Relaxed structures from a DFT study of interstitial F at the Σ9 (221)[1-10] symmetric tilt grain boundary in fluorite CoSi2

They can include metastable forms and reference structures, such as a clean host or a free molecule. Learned potentials proposed many of the starting structures, and made any amorphous part.

A slab (Co84FSi168), relaxed in r2SCAN with the first 42 atoms held:
253
Lattice="11.276 0 0 0 11.276 0 0 0 37.57" pbc="T T F"
Si 0.838 6.887 16.794
Si 4.597 6.887 16.794
Si 8.356 6.887 16.794
Si 2.748 1.218 16.913
Si 6.507 1.218 16.913
Si 10.266 1.218 16.913
Co 0.875 2.453 17.428
Co 4.633 2.453 17.428
Co 8.392 2.453 17.428
Si 2.754 3.601 17.701
Si 6.513 3.601 17.701
Si 10.271 3.601 17.701
Si 0.875 9.292 17.97
Si 4.634 9.292 17.97
Si 8.392 9.292 17.97
Co 2.731 10.625 18.199
Co 6.49 10.625 18.199
Co 10.249 10.625 18.199
Si 0.838 0.519 18.541
Si 4.596 0.519 18.541
Si 8.355 0.519 18.541
Si 1.045 6.157 19.025
Si 4.804 6.157 19.025
Si 8.562 6.157 19.025
Co 2.91 4.987 19.367
Co 6.669 4.987 19.367
Co 10.427 4.987 19.367
Si 1.008 3.654 19.596
Si 4.766 3.654 19.596
Si 8.525 3.654 19.596
Si 2.888 9.239 19.865
Si 6.646 9.239 19.865
Si 10.405 9.239 19.865
Co 1.008 8.091 20.138
Co 4.767 8.091 20.138
Co 8.525 8.091 20.138
Si 2.893 6.856 20.653
Si 6.652 6.856 20.653
Si 10.41 6.856 20.653
Si 1.044 1.249 20.772
Si 4.803 1.249 20.772
Si 8.562 1.249 20.772
Si 2.747 5.024 6.491
Si 6.506 5.024 6.491
Si 10.265 5.024 6.491
Co 0.867 6.328 6.803
Co 4.626 6.328 6.803
Co 8.385 6.328 6.803
Si 2.747 7.515 7.316
Si 6.506 7.515 7.316
Si 10.264 7.515 7.316
Si 0.867 1.932 7.374
Si 4.626 1.932 7.374
Si 8.384 1.932 7.374
Co 2.746 3.15 7.702
Co 6.504 3.15 7.702
Co 10.263 3.15 7.702
Si 0.866 4.426 8.098
Si 4.625 4.426 8.098
Si 8.384 4.426 8.098
Si 2.746 10.046 8.156
Si 6.504 10.046 8.156
Si 10.263 10.046 8.156
Co 0.866 11.248 8.527
Co 4.624 11.248 8.527
Co 8.383 11.248 8.527
Si 2.745 1.251 8.993
Si 6.504 1.251 8.993
Si 10.263 1.251 8.993
Si 0.868 6.909 9.007
Si 4.627 6.909 9.007
Si 8.386 6.909 9.007
Co 2.747 8.148 9.487
Co 6.506 8.148 9.487
Co 10.265 8.148 9.487
Si 2.745 3.778 9.895
Si 6.504 3.778 9.895
Si 10.262 3.778 9.895
Si 0.867 9.399 9.898
Si 4.625 9.399 9.898
Si 8.384 9.399 9.898
Co 0.865 5.032 10.329
Co 4.624 5.032 10.329
Co 8.383 5.032 10.329
Si 0.863 0.62 10.741
Si 4.622 0.62 10.741
Si 8.381 0.62 10.741
Si 2.743 6.264 10.802
Si 6.502 6.264 10.803
Si 10.261 6.264 10.803
Co 2.742 1.88 11.198
Co 6.5 1.88 11.198
Co 10.259 1.88 11.198
Si 0.861 3.138 11.652
Si 4.62 3.138 11.652
Si 8.378 3.138 11.652
Si 2.74 8.77 11.698
Si 6.499 8.77 11.698
Si 10.258 8.77 11.698
Co 0.862 10.029 12.105
Co 4.62 10.029 12.105
Co 8.379 10.028 12.105
Si 2.741 0.001 12.517
Si 6.499 0.001 12.517
Si 10.258 0.001 12.517
Si 0.86 5.641 12.553
Si 4.619 5.642 12.553
Si 8.377 5.641 12.553
Co 2.738 6.887 13.026
Co 6.497 6.887 13.026
Co 10.256 6.887 13.026
Si 2.738 2.519 13.411
Si 6.496 2.519 13.41
Si 10.255 2.519 13.41
Si 0.857 8.155 13.439
Si 4.616 8.155 13.439
Si 8.374 8.155 13.439
Co 0.856 3.772 13.886
Co 4.615 3.772 13.886
Co 8.374 3.772 13.886
Si 0.859 10.638 14.316
Si 4.618 10.638 14.316
Si 8.376 10.638 14.316
Si 2.734 5.017 14.365
Si 6.493 5.017 14.365
Si 10.251 5.017 14.365
Co 2.738 0.627 14.717
Co 6.497 0.627 14.717
Co 10.255 0.627 14.717
Si 0.858 1.861 15.167
Si 4.617 1.861 15.167
Si 8.375 1.861 15.167
Si 2.726 7.503 15.214
Si 6.485 7.503 15.214
Si 10.244 7.503 15.214
Co 0.851 8.763 15.686
Co 4.61 8.763 15.686
Co 8.369 8.763 15.686
Si 2.732 10.016 16.049
Si 6.491 10.016 16.049
Si 10.25 10.016 16.049
Si 0.854 4.34 16.06
Si 4.613 4.34 16.06
Si 8.372 4.34 16.06
Co 2.722 5.629 16.667
Co 6.481 5.629 16.668
Co 10.239 5.629 16.667
Co 2.921 11.267 20.897
Co 6.68 11.267 20.9
Co 10.438 11.266 20.9
Si 2.909 4.377 21.518
Si 6.668 4.378 21.517
Si 10.426 4.378 21.517
Si 1.032 9.977 21.507
Si 4.79 9.977 21.507
Si 8.549 9.977 21.507
Co 1.032 3.125 21.878
Co 4.792 3.125 21.878
Co 8.55 3.125 21.88
Si 2.917 1.864 22.355
Si 6.676 1.865 22.353
Si 10.435 1.865 22.353
Si 1.027 7.501 22.399
Si 4.785 7.501 22.399
Si 8.544 7.499 22.399
Co 2.907 6.266 22.849
Co 6.665 6.266 22.849
Co 10.425 6.266 22.849
Si 1.029 4.999 23.249
Si 4.788 4.999 23.249
Si 8.546 5 23.247
Si 2.913 10.658 23.2
Si 6.672 10.655 23.202
Si 10.43 10.655 23.202
Co 1.035 9.411 23.683
Co 4.793 9.412 23.682
Co 8.552 9.409 23.681
Si 1.038 2.518 24.123
Si 4.794 2.518 24.123
Si 8.554 2.517 24.125
Si 2.914 8.158 24.152
Si 6.673 8.157 24.156
Si 10.431 8.157 24.156
Co 2.916 1.249 24.544
Co 6.674 1.248 24.543
Co 10.434 1.248 24.543
Si 1.037 0.004 25.014
Si 4.795 0.004 25.014
Si 8.554 0.003 25.01
Si 2.916 5.636 25.046
Si 6.673 5.641 25.048
Si 10.436 5.641 25.049
Co 1.04 4.389 25.46
Co 4.794 4.389 25.459
Co 8.555 4.394 25.457
Si 2.918 3.13 25.877
Si 6.677 3.136 25.861
Si 10.434 3.136 25.86
Si 1.038 8.774 25.913
Si 4.797 8.774 25.913
Si 8.556 8.774 25.914
Co 2.919 7.516 26.363
Co 6.676 7.519 26.372
Co 10.437 7.519 26.372
Si 2.92 0.631 26.764
Si 6.679 0.627 26.766
Si 10.438 0.627 26.766
Si 1.04 6.256 26.82
Si 4.799 6.256 26.82
Si 8.557 6.26 26.82
Co 1.043 10.666 27.242
Co 4.801 10.666 27.242
Co 8.56 10.667 27.236
Si 2.922 9.427 27.64
Si 1.044 3.764 27.667
Si 4.801 3.764 27.667
Si 8.56 3.767 27.663
Si 6.682 9.418 27.668
Si 10.439 9.418 27.667
Co 2.924 2.51 28.091
Co 6.685 2.517 28.067
Co 10.438 2.517 28.066
Si 1.044 1.28 28.535
Si 4.804 1.28 28.535
Si 8.562 1.277 28.548
Si 2.921 6.881 28.564
Si 6.681 6.888 28.575
Si 10.439 6.887 28.575
Co 1.043 5.612 29.036
Co 4.801 5.612 29.036
Co 8.56 5.615 29.036
Si 2.923 4.41 29.412
Si 6.682 4.409 29.404
Si 10.439 4.409 29.404
Si 1.043 10.074 29.493
Si 4.802 10.074 29.493
Si 8.561 10.071 29.468
Co 2.923 8.805 29.813
Co 6.683 8.794 29.864
Co 10.438 8.794 29.863
Si 1.05 7.578 30.166
Si 4.797 7.578 30.166
Si 8.561 7.571 30.181
Si 2.923 1.885 30.294
Si 6.707 1.918 30.257
Si 10.417 1.919 30.256
Co 1.019 0.732 30.707
Co 4.826 0.733 30.706
Co 8.562 0.709 30.752
Si 6.689 10.696 31.044
Si 10.435 10.695 31.044
Si 2.924 10.676 31.117
F 2.924 10.353 32.694
